Relaxed structures from a DFT study of the gas-phase protolysis RhCl(CO)2 + HI → RhI(CO)2 + HCl

They can include metastable forms and fragments. Learned potentials proposed many of the starting structures.

The products' complex (2 C, 1 Cl, 1 H, 1 I, 2 O and 1 Rh atoms, singlet), relaxed in ωB97X-D3(BJ):
8
pbc="F F F"
Rh -0.033 -0.016 0.041
C -0.312 1.805 -0.016
O -0.491 2.928 -0.042
C 1.204 0.048 -1.38
O 1.949 0.094 -2.239
Cl 0.152 -2.446 0.331
I -1.744 -0.113 2.006
H -0.725 -2.301 1.299

The reactants' complex (2 C, 1 Cl, 1 H, 1 I, 2 O and 1 Rh atoms, singlet), relaxed in ωB97X-D3(BJ):
8
pbc="F F F"
Rh -0.035 -0.042 -0.01
C 0.124 1.413 1.142
O 0.222 2.304 1.848
C -1.655 -0.581 0.754
O -2.639 -0.937 1.194
Cl -0.237 -1.859 -1.444
I 2.235 0.497 -1.272
H 1.984 -0.795 -2.213
